Relaxed structures from a DFT study of interstitial Ru in Ta2O5 (C2/c)

They can include metastable forms and reference structures, such as a clean host or a free molecule. Learned potentials proposed many of the starting structures, and made any amorphous part.

A periodic cell (O120RuTa48), relaxed in r2SCAN:
169
Lattice="-12.8228 0 -0.0563 -3.7247 7.3006 -10.7666 -3.7247 -7.3006 -10.7666" pbc="T T T"
O -17.831 -0.335 -20.887
O -7.778 0.494 -20.161
O -10.604 -0.383 -19.535
O -13.092 0.262 -19.006
O -16.003 -0.262 -18.744
O -12.086 -2.088 -18.163
O -18.515 0.386 -18.216
Ta -10.246 -1.208 -17.587
Ta -16.631 1.25 -17.627
O -8.465 -0.498 -17.51
O -14.86 1.948 -17.538
Ta -6.694 -1.207 -17.398
Ta -13.078 1.241 -17.448
O -17.666 -2.076 -16.887
O -11.244 0.355 -16.864
O -17.665 2.788 -16.902
O -7.352 -2.707 -16.303
O -13.752 -0.256 -16.327
O -7.338 2.154 -16.339
O -16.653 0.276 -16.064
O -10.234 -2.165 -16.019
O -10.229 2.72 -16.02
O -12.745 -2.77 -15.483
O -6.336 -0.341 -15.473
O -12.737 2.094 -15.496
Ta -17.3 3.639 -14.95
Ta -10.908 -3.668 -14.9
Ta -17.304 -1.232 -14.941
Ta -10.902 1.205 -14.908
O -15.537 2.924 -14.855
O -9.132 -4.381 -14.831
O -15.526 -1.918 -14.841
Ta -13.743 -1.21 -14.751
O -9.119 0.503 -14.839
Ta -13.755 3.632 -14.757
Ta -7.357 -3.69 -14.736
Ta -7.349 1.206 -14.739
O -11.904 -0.331 -14.186
O -5.515 2.102 -14.164
O -11.931 4.527 -14.171
O -5.513 -2.774 -14.144
O -14.41 -4.574 -13.591
O -8.028 -2.161 -13.641
O -14.421 0.288 -13.645
O -8.026 2.709 -13.63
O -14.443 5.133 -13.642
O -17.315 -5.123 -13.354
O -17.318 -0.249 -13.384
O -17.324 4.59 -13.375
O -10.888 -2.687 -13.348
O -10.903 2.172 -13.338
O -7.031 -4.518 -12.786
O -13.368 -2.039 -12.81
O -7.001 0.357 -12.805
O -13.415 2.779 -12.803
O -7.011 5.206 -12.794
Ta -11.562 -6.083 -12.223
Ta -5.181 -3.602 -12.213
O -16.207 -2.826 -12.229
Ta -11.523 -1.196 -12.193
O -9.769 -0.442 -12.173
Ta -5.164 1.255 -12.212
O -16.202 1.942 -12.158
Ta -11.581 3.669 -12.224
Ta -5.17 6.092 -12.201
O -9.795 -5.363 -12.134
Ta -8.019 -1.196 -12.081
Ta -14.43 1.227 -12.06
Ta -8.03 3.669 -12.053
O -9.805 4.38 -12.135
Ta -14.444 6.098 -12.078
Ta -8.022 -6.065 -12.025
Ta -14.311 -3.562 -12.003
O -12.552 -4.525 -11.489
O -6.193 -2.058 -11.478
O -12.579 0.336 -11.468
O -6.191 2.793 -11.472
O -12.601 5.219 -11.482
O -15.118 -5.15 -10.979
O -15.086 -0.302 -10.978
O -8.655 -2.694 -10.944
O -8.704 2.179 -10.927
O -15.104 4.602 -10.949
O -8.725 7.018 -10.926
O -5.32 -4.721 -10.661
O -11.363 -2.188 -10.671
O -11.584 2.709 -10.653
O -11.583 -7.038 -10.643
O -5.197 0.313 -10.636
O -5.163 5.132 -10.626
Ru -16.246 -3.52 -10.273
O -7.717 -5.25 -10.074
O -13.719 -2.664 -10.148
O -7.718 -0.318 -10.104
O -14.095 2.082 -10.117
O -7.682 4.522 -10.101
Ta -5.864 -6.146 -9.491
O -10.396 -4.416 -9.45
Ta -12.167 -3.661 -9.497
Ta -5.949 -1.154 -9.513
Ta -12.256 1.2 -9.536
Ta -5.843 3.635 -9.515
Ta -12.247 6.055 -9.542
Ta -8.666 -3.656 -9.367
O -4.152 -1.835 -9.394
Ta -15.06 -1.292 -9.419
O -10.477 0.5 -9.443
O -4.066 2.926 -9.419
Ta -15.114 3.63 -9.382
O -10.486 5.34 -9.432
Ta -8.708 6.054 -9.362
Ta -15.098 -6.142 -9.342
Ta -8.722 1.241 -9.34
O -13.278 -5.188 -8.799
O -6.837 -2.774 -8.778
O -13.237 -0.353 -8.789
O -6.869 2.102 -8.772
O -13.275 4.522 -8.803
O -3.015 -4.473 -8.317
O -9.345 -2.156 -8.233
O -2.96 0.238 -8.225
O -9.387 2.728 -8.234
O -2.95 5.142 -8.209
O -12.252 2.173 -7.966
O -5.849 -5.142 -7.935
O -12.17 -2.713 -7.921
O -5.877 -0.241 -7.928
O -5.846 4.592 -7.941
O -14.734 -2.105 -7.457
O -8.337 -4.51 -7.403
O -8.361 0.37 -7.405
O -14.766 2.777 -7.445
Ta -12.903 -1.187 -6.861
Ta -12.932 3.667 -6.854
Ta -6.511 -3.632 -6.828
Ta -6.512 1.27 -6.808
O -11.161 4.39 -6.753
O -4.726 -2.906 -6.737
Ta -9.361 -1.18 -6.665
O -11.138 -0.472 -6.749
Ta -2.949 1.204 -6.681
O -4.729 1.939 -6.74
Ta -2.962 -3.596 -6.604
Ta -9.39 3.684 -6.649
O -7.524 -2.074 -6.09
O -13.935 0.346 -6.117
O -7.539 2.798 -6.084
O -10.032 -2.693 -5.55
O -3.628 -0.268 -5.529
O -10.048 2.187 -5.534
O -12.926 -2.153 -5.283
O -12.936 2.711 -5.281
O -6.515 0.289 -5.248
O -2.622 -2.773 -4.722
O -9.026 -0.324 -4.714
O -2.613 2.084 -4.692
Ta -7.2 -1.221 -4.151
Ta -13.601 1.208 -4.159
O -5.416 -1.928 -4.059
O -11.825 0.507 -4.064
Ta -3.648 -1.214 -3.95
Ta -10.061 1.244 -3.944
O -1.792 -0.343 -3.374
O -8.183 2.088 -3.393
O -4.307 0.272 -2.84
O -7.18 -0.28 -2.564
O -9.696 0.345 -2.026
O -12.495 -0.495 -1.392
O -2.494 0.293 -0.69

A periodic cell (O120RuTa48, charge +1, atomic moments summing to 1 μB), relaxed in r2SCAN:
169
Lattice="-12.8228 0 -0.0563 -3.7247 7.3006 -10.7666 -3.7247 -7.3006 -10.7666" pbc="T T T"
O -17.827 -0.35 -20.889
O -7.783 0.504 -20.175
O -10.592 -0.364 -19.533
O -13.09 0.27 -19.012
O -15.995 -0.26 -18.745
O -12.087 -2.083 -18.17
O -18.503 0.366 -18.213
Ta -10.243 -1.207 -17.581
Ta -16.636 1.249 -17.623
O -8.466 -0.494 -17.501
O -14.867 1.952 -17.541
Ta -6.693 -1.205 -17.402
Ta -13.086 1.245 -17.45
O -17.671 -2.08 -16.883
O -11.254 0.35 -16.861
O -17.666 2.785 -16.885
O -7.358 -2.706 -16.3
O -13.768 -0.258 -16.34
O -7.349 2.161 -16.308
O -16.65 0.278 -16.058
O -10.24 -2.162 -16.011
O -10.235 2.711 -16.025
O -12.754 -2.771 -15.486
O -6.339 -0.341 -15.466
O -12.743 2.088 -15.498
Ta -10.915 -3.666 -14.899
Ta -17.314 -1.222 -14.943
Ta -10.908 1.203 -14.911
Ta -17.298 3.628 -14.93
O -9.138 -4.378 -14.818
O -15.539 -1.926 -14.837
Ta -13.762 -1.207 -14.769
O -9.129 0.497 -14.825
O -15.535 2.916 -14.844
Ta -13.757 3.63 -14.758
Ta -7.367 -3.678 -14.734
Ta -7.358 1.201 -14.723
O -11.918 -0.338 -14.177
O -11.927 4.52 -14.173
O -5.514 -2.775 -14.14
O -5.513 2.094 -14.147
O -14.426 -4.586 -13.675
O -8.029 -2.162 -13.63
O -14.432 0.276 -13.64
O -8.023 2.708 -13.615
O -14.439 5.132 -13.647
O -17.308 -5.125 -13.354
O -17.326 -0.26 -13.372
O -17.32 4.595 -13.363
O -10.906 -2.693 -13.337
O -10.91 2.168 -13.34
O -7.008 -4.512 -12.775
O -13.389 -2.06 -12.825
O -7.008 0.352 -12.788
O -13.422 2.775 -12.804
O -7.011 5.218 -12.776
Ta -11.562 -6.097 -12.238
Ta -5.186 -3.606 -12.232
O -16.186 -2.888 -12.17
Ta -11.548 -1.18 -12.214
Ta -5.167 1.249 -12.199
O -16.211 1.938 -12.152
Ta -11.583 3.666 -12.223
Ta -5.167 6.099 -12.192
O -9.798 -5.362 -12.135
Ta -14.302 -3.622 -12.121
Ta -8.025 -1.197 -12.066
O -9.786 -0.462 -12.146
Ta -14.436 1.23 -12.062
O -9.808 4.376 -12.131
Ta -14.44 6.094 -12.081
Ta -8.026 -6.063 -12.025
Ta -8.031 3.674 -12.043
O -12.574 -4.524 -11.516
O -6.185 -2.07 -11.472
O -12.597 0.343 -11.477
O -6.19 2.789 -11.46
O -12.601 5.215 -11.486
O -15.108 -5.185 -11.011
O -15.104 -0.301 -10.96
O -15.107 4.597 -10.953
O -8.679 -2.698 -10.94
O -8.705 2.177 -10.923
O -8.699 7.029 -10.922
O -11.59 -7.036 -10.655
O -11.517 -2.173 -10.665
O -11.592 2.704 -10.651
O -5.23 -4.616 -10.618
O -5.189 0.297 -10.622
O -5.174 5.141 -10.619
Ru -16.13 -3.581 -10.152
O -7.684 -5.226 -10.084
O -13.935 -2.77 -10.131
O -7.72 -0.329 -10.098
O -14.103 2.08 -10.116
O -7.686 4.523 -10.094
Ta -5.868 -6.138 -9.494
O -10.436 -4.399 -9.459
Ta -12.205 -3.663 -9.512
Ta -5.949 -1.155 -9.5
Ta -12.262 1.205 -9.534
Ta -5.847 3.635 -9.508
Ta -12.254 6.055 -9.54
Ta -8.686 -3.659 -9.364
O -4.159 -1.888 -9.367
Ta -15.092 -1.234 -9.372
O -10.487 0.5 -9.441
O -4.071 2.93 -9.415
Ta -15.117 3.632 -9.384
O -10.484 5.349 -9.443
Ta -8.712 6.056 -9.355
Ta -15.097 -6.146 -9.347
Ta -8.727 1.238 -9.34
O -13.285 -5.199 -8.81
O -6.859 -2.77 -8.776
O -13.27 -0.351 -8.793
O -6.872 2.099 -8.766
O -13.275 4.522 -8.801
O -2.985 -4.531 -8.236
O -9.365 -2.16 -8.247
O -2.981 0.263 -8.207
O -9.389 2.726 -8.237
O -2.957 5.142 -8.211
O -12.262 2.168 -7.964
O -5.84 -5.133 -7.944
O -12.215 -2.703 -7.948
O -5.868 -0.241 -7.918
O -5.85 4.597 -7.936
O -8.342 -4.512 -7.41
O -14.751 -2.089 -7.426
O -8.364 0.361 -7.404
O -14.772 2.782 -7.435
Ta -12.934 3.67 -6.852
Ta -6.511 -3.631 -6.829
Ta -12.915 -1.189 -6.844
O -11.143 -0.482 -6.754
Ta -6.524 1.267 -6.804
O -11.161 4.387 -6.752
O -4.731 -2.908 -6.727
Ta -9.37 -1.195 -6.676
O -4.74 1.948 -6.722
Ta -9.387 3.686 -6.657
Ta -2.965 -3.587 -6.565
Ta -2.963 1.234 -6.648
O -7.526 -2.081 -6.094
O -13.939 0.349 -6.109
O -7.541 2.8 -6.082
O -10.034 -2.704 -5.559
O -10.04 2.162 -5.562
O -3.626 -0.266 -5.52
O -12.925 -2.163 -5.277
O -12.935 2.711 -5.279
O -6.523 0.279 -5.247
O -2.614 -2.773 -4.692
O -9.023 -0.353 -4.727
O -2.615 2.087 -4.689
Ta -7.18 -1.245 -4.154
Ta -13.592 1.205 -4.163
O -5.403 -1.941 -4.051
O -11.821 0.493 -4.077
Ta -10.038 1.186 -3.999
Ta -3.636 -1.21 -3.94
O -1.788 -0.338 -3.368
O -8.198 2.081 -3.408
O -4.305 0.281 -2.839
O -7.177 -0.285 -2.574
O -9.699 0.345 -2.044
O -12.489 -0.495 -1.393
O -2.463 0.342 -0.687

A periodic cell (O120RuTa48, charge +3, atomic moments summing to 1 μB), relaxed in r2SCAN:
169
Lattice="-12.8228 0 -0.0563 -3.7247 7.3006 -10.7666 -3.7247 -7.3006 -10.7666" pbc="T T T"
O -17.831 -0.37 -20.888
O -7.792 0.49 -20.183
O -10.58 -0.372 -19.52
O -13.077 0.268 -19.02
O -15.999 -0.258 -18.749
O -12.081 -2.09 -18.167
O -18.51 0.361 -18.204
Ta -10.236 -1.225 -17.562
Ta -16.613 1.254 -17.625
O -8.464 -0.501 -17.489
Ta -13.07 1.239 -17.455
O -14.854 1.956 -17.546
Ta -6.701 -1.228 -17.383
O -17.671 -2.085 -16.875
O -11.254 0.338 -16.854
O -17.661 2.785 -16.898
O -13.777 -0.263 -16.357
O -7.374 -2.722 -16.293
O -7.336 2.157 -16.312
O -16.636 0.285 -16.055
O -10.235 -2.168 -15.986
O -10.23 2.7 -16.025
O -12.757 -2.775 -15.485
O -6.336 -0.349 -15.462
O -12.738 2.079 -15.5
Ta -17.306 -1.201 -14.954
Ta -10.933 -3.665 -14.887
Ta -10.9 1.199 -14.909
Ta -17.297 3.615 -14.918
O -9.155 -4.389 -14.795
O -15.543 -1.933 -14.83
Ta -13.772 -1.201 -14.786
O -9.125 0.49 -14.811
O -15.53 2.91 -14.849
Ta -13.753 3.623 -14.775
Ta -7.403 -3.674 -14.718
Ta -7.355 1.201 -14.723
O -11.922 -0.35 -14.16
O -11.916 4.517 -14.181
O -5.508 -2.781 -14.131
O -5.505 2.083 -14.143
O -14.453 -4.591 -13.725
O -14.425 0.285 -13.65
O -14.434 5.131 -13.668
O -8.023 -2.164 -13.609
O -8.009 2.707 -13.616
O -17.321 -0.269 -13.367
O -17.315 4.593 -13.361
O -17.303 -5.148 -13.344
O -10.93 -2.706 -13.311
O -10.904 2.166 -13.339
O -6.996 -4.517 -12.761
O -13.424 -2.071 -12.835
O -7.005 0.345 -12.775
O -13.41 2.793 -12.814
O -7 5.22 -12.774
Ta -5.224 -3.607 -12.301
Ta -11.56 -6.122 -12.249
Ta -14.282 -3.655 -12.195
Ta -11.568 -1.167 -12.225
Ta -5.157 1.242 -12.193
O -16.208 1.946 -12.163
Ta -11.559 3.687 -12.246
Ta -5.158 6.099 -12.19
O -9.804 -5.37 -12.116
O -16.194 -2.96 -12.128
O -9.8 -0.492 -12.103
Ta -14.423 1.265 -12.089
O -9.788 4.382 -12.137
Ta -14.437 6.076 -12.097
Ta -8.034 -6.089 -12.016
Ta -8.017 -1.19 -12.04
Ta -8.012 3.667 -12.041
O -12.62 -4.521 -11.51
O -6.173 -2.093 -11.46
O -12.592 0.366 -11.491
O -6.177 2.777 -11.453
O -12.591 5.218 -11.491
O -15.112 -5.198 -10.982
O -15.096 -0.255 -10.961
O -15.102 4.591 -10.96
O -8.688 -2.703 -10.932
O -8.686 2.161 -10.927
O -8.679 7.024 -10.909
O -11.6 -7.036 -10.653
O -11.72 -2.167 -10.659
O -11.563 2.729 -10.655
O -5.097 -4.555 -10.562
O -5.142 0.261 -10.621
O -5.173 5.145 -10.615
Ru -16.158 -3.707 -10.186
O -7.635 -5.204 -10.093
O -14.268 -2.837 -10.067
O -7.666 -0.351 -10.081
O -14.085 2.095 -10.123
O -7.679 4.515 -10.088
Ta -12.216 1.256 -9.56
Ta -5.889 -6.163 -9.476
Ta -12.238 -3.68 -9.514
Ta -5.886 -1.181 -9.496
Ta -5.834 3.634 -9.503
Ta -12.244 6.042 -9.538
O -10.476 -4.367 -9.443
Ta -8.685 -3.653 -9.356
O -4.054 -1.973 -9.372
O -10.469 0.495 -9.448
O -4.06 2.93 -9.412
Ta -15.109 3.635 -9.385
O -10.477 5.337 -9.441
Ta -15.097 -6.231 -9.305
Ta -15.057 -1.032 -9.31
Ta -8.7 1.227 -9.342
Ta -8.709 6.033 -9.341
O -13.302 -5.213 -8.811
O -6.845 -2.774 -8.779
O -13.267 -0.33 -8.803
O -6.855 2.088 -8.764
O -13.268 4.52 -8.796
O -3.01 -4.535 -8.266
O -9.362 -2.16 -8.264
O -3.026 0.342 -8.205
O -9.371 2.713 -8.241
O -2.949 5.146 -8.207
O -12.274 -2.698 -7.969
O -12.254 2.17 -7.965
O -5.834 -5.141 -7.945
O -5.828 -0.255 -7.925
O -5.845 4.589 -7.924
O -8.337 -4.515 -7.42
O -14.773 -2.058 -7.415
O -8.343 0.347 -7.406
O -14.768 2.785 -7.422
Ta -6.503 -3.637 -6.825
Ta -12.919 -1.196 -6.815
O -11.14 -0.498 -6.761
Ta -6.53 1.256 -6.808
Ta -12.926 3.668 -6.841
O -4.72 -2.924 -6.729
Ta -9.367 -1.205 -6.685
O -4.746 1.967 -6.698
Ta -9.382 3.671 -6.659
O -11.152 4.379 -6.749
Ta -2.949 -3.594 -6.573
Ta -2.98 1.291 -6.576
O -7.517 -2.089 -6.096
O -13.941 0.352 -6.109
O -7.536 2.789 -6.072
O -10.026 -2.717 -5.58
O -10.032 2.139 -5.574
O -3.623 -0.258 -5.517
O -12.914 -2.169 -5.265
O -12.933 2.703 -5.269
O -6.516 0.271 -5.25
O -2.608 -2.778 -4.702
O -9.014 -0.373 -4.737
O -2.619 2.095 -4.675
Ta -7.156 -1.258 -4.165
Ta -13.572 1.188 -4.164
O -5.388 -1.95 -4.052
O -11.812 0.47 -4.083
Ta -10.022 1.145 -4.026
Ta -3.621 -1.218 -3.941
O -1.783 -0.342 -3.37
O -8.217 2.076 -3.401
O -4.299 0.277 -2.835
O -7.177 -0.291 -2.576
O -9.704 0.344 -2.049
O -12.482 -0.5 -1.397
O -2.438 0.373 -0.679

A periodic cell (O120RuTa48, charge +6, atomic moments summing to 2 μB), relaxed in r2SCAN:
169
Lattice="-12.8228 0 -0.0563 -3.7247 7.3006 -10.7666 -3.7247 -7.3006 -10.7666" pbc="T T T"
O -17.827 -0.397 -20.939
O -7.776 0.505 -20.207
Ta -18.774 0.951 -20.05
O -10.562 -0.369 -19.536
O -13.066 0.257 -19.051
O -16.023 -0.241 -18.791
O -12.074 -2.101 -18.192
O -18.532 0.382 -18.201
Ta -16.583 1.288 -17.658
Ta -10.215 -1.245 -17.577
O -14.834 1.971 -17.578
O -8.46 -0.501 -17.504
Ta -13.051 1.225 -17.486
Ta -6.711 -1.26 -17.38
O -17.674 -2.08 -16.892
O -11.254 0.32 -16.875
O -17.657 2.795 -16.927
O -13.787 -0.257 -16.386
O -7.331 2.151 -16.357
O -7.4 -2.749 -16.331
O -16.612 0.305 -16.081
O -10.219 2.683 -16.058
O -10.228 -2.186 -15.999
O -12.76 -2.769 -15.507
O -6.333 -0.356 -15.49
O -12.719 2.07 -15.532
Ta -17.282 -1.158 -15.005
Ta -10.974 -3.656 -14.899
Ta -10.881 1.191 -14.934
O -15.513 2.884 -14.873
Ta -17.264 3.602 -14.922
O -9.194 -4.422 -14.823
Ta -7.471 -3.707 -14.756
O -15.542 -1.941 -14.837
Ta -13.786 -1.182 -14.806
O -9.113 0.477 -14.835
Ta -7.348 1.204 -14.755
Ta -13.738 3.607 -14.809
O -5.48 -2.776 -14.157
O -11.925 -0.354 -14.17
O -5.5 2.08 -14.172
O -11.912 4.515 -14.207
O -14.493 -4.614 -13.734
O -14.422 0.29 -13.671
O -8.001 2.707 -13.653
O -14.44 5.116 -13.721
O -8.016 -2.181 -13.648
O -17.318 -0.271 -13.391
O -10.894 2.163 -13.366
O -17.304 4.593 -13.378
O -17.302 -5.162 -13.346
O -10.948 -2.709 -13.32
O -13.447 -2.084 -12.862
O -7.011 -4.515 -12.78
O -7.004 0.339 -12.806
O -13.397 2.791 -12.843
O -6.992 5.224 -12.796
Ta -5.301 -3.611 -12.43
Ta -11.566 -6.151 -12.28
Ta -11.541 3.69 -12.282
Ta -14.268 -3.665 -12.235
Ta -11.571 -1.155 -12.241
Ta -5.15 1.234 -12.219
O -16.208 1.952 -12.193
O -9.777 4.387 -12.168
Ta -5.145 6.103 -12.21
O -9.818 -5.37 -12.122
Ta -8.016 -1.194 -12.084
O -9.803 -0.503 -12.12
Ta -14.424 1.278 -12.107
Ta -8.001 3.663 -12.075
Ta -14.44 6.042 -12.145
Ta -8.068 -6.113 -11.996
O -16.215 -3.046 -11.991
O -12.671 -4.546 -11.513
O -6.178 -2.1 -11.488
O -12.593 0.368 -11.507
O -6.174 2.769 -11.475
O -12.586 5.211 -11.514
O -8.684 -2.704 -10.962
O -15.097 -0.242 -10.981
O -8.686 2.167 -10.955
O -15.099 4.577 -10.995
O -15.181 -5.129 -10.877
O -8.676 7.008 -10.924
O -11.603 -7.054 -10.679
O -11.767 -2.183 -10.685
O -11.545 2.741 -10.677
O -5.121 0.246 -10.645
O -5.17 5.147 -10.634
O -5.043 -4.457 -10.531
O -7.609 -5.196 -10.125
Ru -16.192 -3.684 -10.09
O -14.362 -2.821 -10.087
O -7.667 -0.35 -10.114
O -14.079 2.099 -10.143
O -7.668 4.512 -10.113
Ta -12.197 1.285 -9.589
Ta -12.216 6.019 -9.558
Ta -5.887 -6.183 -9.507
O -10.479 -4.369 -9.466
Ta -12.227 -3.686 -9.537
Ta -5.925 -1.157 -9.536
O -10.466 0.487 -9.473
Ta -5.818 3.631 -9.534
Ta -8.682 -3.642 -9.383
O -4.043 -1.984 -9.402
Ta -8.711 1.242 -9.367
O -4.052 2.925 -9.428
Ta -15.107 3.64 -9.405
O -10.46 5.309 -9.449
Ta -15.026 -0.96 -9.305
Ta -8.699 6.003 -9.345
O -13.333 -5.211 -8.82
O -6.844 -2.771 -8.802
O -13.262 -0.316 -8.816
O -6.859 2.09 -8.785
O -13.264 4.521 -8.816
O -3.056 -4.493 -8.349
O -9.361 -2.165 -8.295
O -9.384 2.71 -8.261
O -3.062 0.362 -8.225
O -2.932 5.172 -8.242
O -5.824 -5.143 -7.98
O -12.288 -2.697 -8.001
O -5.83 -0.251 -7.957
O -12.249 2.175 -7.977
O -5.842 4.585 -7.946
O -8.322 -4.527 -7.454
O -14.778 -2.054 -7.443
O -8.339 0.339 -7.436
O -14.77 2.791 -7.439
Ta -6.49 -3.653 -6.862
Ta -12.931 3.661 -6.857
O -4.704 -2.929 -6.769
Ta -12.914 -1.198 -6.823
O -11.135 -0.503 -6.779
Ta -6.529 1.261 -6.834
O -11.161 4.389 -6.763
Ta -9.367 -1.21 -6.71
O -4.751 1.976 -6.704
Ta -9.404 3.662 -6.671
Ta -2.987 1.305 -6.582
Ta -2.936 -3.548 -6.509
O -7.509 -2.103 -6.119
O -13.944 0.347 -6.122
O -7.554 2.778 -6.091
O -10.013 -2.727 -5.613
O -10.046 2.144 -5.584
O -3.621 -0.258 -5.537
O -12.913 -2.18 -5.28
O -6.517 0.26 -5.281
O -12.943 2.703 -5.278
O -9.012 -0.375 -4.771
O -2.613 -2.772 -4.725
O -2.633 2.097 -4.682
Ta -7.138 -1.27 -4.206
Ta -13.566 1.184 -4.185
O -5.379 -1.956 -4.074
O -11.817 0.452 -4.106
Ta -10.027 1.123 -4.047
Ta -3.627 -1.177 -3.937
O -1.786 -0.342 -3.384
O -8.248 2.079 -3.408
O -4.311 0.295 -2.851
O -7.175 -0.291 -2.61
O -9.709 0.329 -2.077
O -12.47 -0.498 -1.416
O -2.421 0.396 -0.696

A periodic cell (O120RuTa48, charge +5, atomic moments summing to 2.8 μB), relaxed in r2SCAN:
169
Lattice="-12.8228 0 -0.0563 -3.7247 7.3006 -10.7666 -3.7247 -7.3006 -10.7666" pbc="T T T"
O -17.834 -0.394 -20.923
O -7.777 0.51 -20.186
Ta -18.775 0.956 -20.035
O -10.563 -0.371 -19.519
O -13.067 0.266 -19.037
O -16.034 -0.246 -18.774
O -12.081 -2.091 -18.167
O -18.54 0.387 -18.186
Ta -10.228 -1.244 -17.55
Ta -16.588 1.282 -17.639
O -14.838 1.965 -17.559
O -8.466 -0.502 -17.485
Ta -13.049 1.226 -17.468
Ta -6.717 -1.254 -17.369
O -17.682 -2.08 -16.874
O -11.254 0.326 -16.857
O -17.662 2.791 -16.91
O -13.789 -0.265 -16.375
O -7.406 -2.747 -16.314
O -7.335 2.149 -16.339
O -16.62 0.303 -16.064
O -10.234 -2.176 -15.968
O -10.223 2.69 -16.031
O -12.769 -2.775 -15.485
O -6.338 -0.357 -15.47
O -12.727 2.061 -15.51
Ta -17.289 -1.162 -14.982
Ta -10.976 -3.661 -14.881
Ta -10.893 1.19 -14.912
O -15.516 2.887 -14.856
Ta -17.268 3.6 -14.907
O -9.193 -4.416 -14.798
O -15.549 -1.941 -14.818
Ta -13.788 -1.186 -14.795
O -9.118 0.48 -14.814
Ta -13.736 3.607 -14.799
Ta -7.466 -3.696 -14.738
Ta -7.355 1.205 -14.735
O -11.926 -0.364 -14.152
O -5.501 2.078 -14.153
O -11.911 4.509 -14.192
O -5.492 -2.779 -14.136
O -14.498 -4.612 -13.717
O -14.424 0.29 -13.658
O -14.442 5.12 -13.712
O -8.023 -2.178 -13.627
O -8 2.71 -13.633
O -17.325 -0.275 -13.371
O -17.31 4.59 -13.36
O -17.308 -5.155 -13.333
O -10.958 -2.721 -13.296
O -10.9 2.153 -13.34
O -7.012 -4.516 -12.753
O -13.458 -2.084 -12.843
O -7.01 0.338 -12.783
O -13.405 2.795 -12.824
O -6.996 5.228 -12.774
Ta -5.308 -3.615 -12.4
Ta -11.573 -6.159 -12.261
Ta -11.547 3.691 -12.27
Ta -14.272 -3.668 -12.216
Ta -11.578 -1.158 -12.228
Ta -5.155 1.238 -12.196
O -16.212 1.947 -12.174
Ta -5.148 6.1 -12.187
O -9.823 -5.375 -12.1
Ta -8.02 -1.193 -12.061
O -9.81 -0.51 -12.098
Ta -14.423 1.276 -12.095
O -9.78 4.383 -12.149
Ta -14.441 6.038 -12.135
Ta -8.07 -6.115 -11.974
O -16.221 -3.047 -11.975
Ta -8.005 3.66 -12.049
O -12.675 -4.545 -11.495
O -6.18 -2.1 -11.473
O -12.594 0.369 -11.49
O -6.174 2.771 -11.455
O -12.588 5.217 -11.499
O -15.098 -0.244 -10.964
O -15.101 4.577 -10.98
O -15.187 -5.127 -10.859
O -8.684 -2.711 -10.945
O -8.687 2.16 -10.937
O -8.676 7.003 -10.905
O -11.61 -7.049 -10.653
O -11.779 -2.185 -10.667
O -11.551 2.75 -10.656
O -5.127 0.247 -10.625
O -5.175 5.15 -10.611
O -5.05 -4.456 -10.516
O -7.613 -5.2 -10.103
Ru -16.194 -3.677 -10.07
O -14.371 -2.817 -10.067
O -7.673 -0.354 -10.09
O -14.084 2.097 -10.123
O -7.675 4.509 -10.09
Ta -12.199 1.292 -9.576
Ta -5.89 -6.183 -9.483
Ta -12.226 -3.689 -9.52
Ta -5.937 -1.151 -9.509
O -10.471 0.491 -9.452
Ta -5.828 3.631 -9.504
Ta -12.22 6.015 -9.544
O -10.48 -4.367 -9.444
Ta -8.677 -3.641 -9.362
O -4.048 -1.984 -9.384
O -4.056 2.93 -9.409
Ta -15.109 3.638 -9.392
O -10.464 5.314 -9.428
Ta -15.028 -0.952 -9.284
Ta -8.715 1.249 -9.339
Ta -8.699 6.005 -9.32
O -13.336 -5.212 -8.806
O -6.846 -2.775 -8.787
O -13.261 -0.318 -8.798
O -6.858 2.084 -8.766
O -13.267 4.52 -8.801
O -3.059 -4.489 -8.329
O -9.365 -2.158 -8.283
O -3.063 0.367 -8.204
O -9.385 2.722 -8.246
O -2.936 5.173 -8.225
O -5.828 -5.145 -7.96
O -12.294 -2.699 -7.983
O -12.256 2.172 -7.959
O -5.831 -0.259 -7.927
O -5.847 4.582 -7.919
O -8.327 -4.52 -7.431
O -14.784 -2.054 -7.425
O -8.345 0.344 -7.413
O -14.777 2.792 -7.419
Ta -6.5 -3.655 -6.834
Ta -12.914 -1.198 -6.806
O -11.138 -0.509 -6.755
Ta -6.543 1.261 -6.809
Ta -12.936 3.661 -6.839
O -4.708 -2.932 -6.749
Ta -9.363 -1.214 -6.695
O -4.757 1.973 -6.684
Ta -9.403 3.668 -6.653
O -11.165 4.385 -6.746
Ta -2.996 1.307 -6.557
Ta -2.941 -3.547 -6.491
O -7.51 -2.096 -6.103
O -13.944 0.347 -6.103
O -7.552 2.786 -6.071
O -10.014 -2.736 -5.603
O -10.045 2.138 -5.571
O -3.623 -0.257 -5.514
O -12.92 -2.18 -5.264
O -6.524 0.27 -5.252
O -12.947 2.705 -5.258
O -2.62 -2.772 -4.705
O -9.018 -0.382 -4.747
O -2.638 2.099 -4.665
Ta -7.146 -1.268 -4.188
Ta -13.566 1.18 -4.169
O -5.382 -1.952 -4.055
O -11.819 0.454 -4.085
Ta -10.024 1.123 -4.034
Ta -3.633 -1.178 -3.913
O -1.788 -0.339 -3.364
O -8.25 2.073 -3.39
O -4.313 0.3 -2.832
O -7.179 -0.3 -2.583
O -9.717 0.334 -2.056
O -12.473 -0.502 -1.4
O -2.421 0.398 -0.675
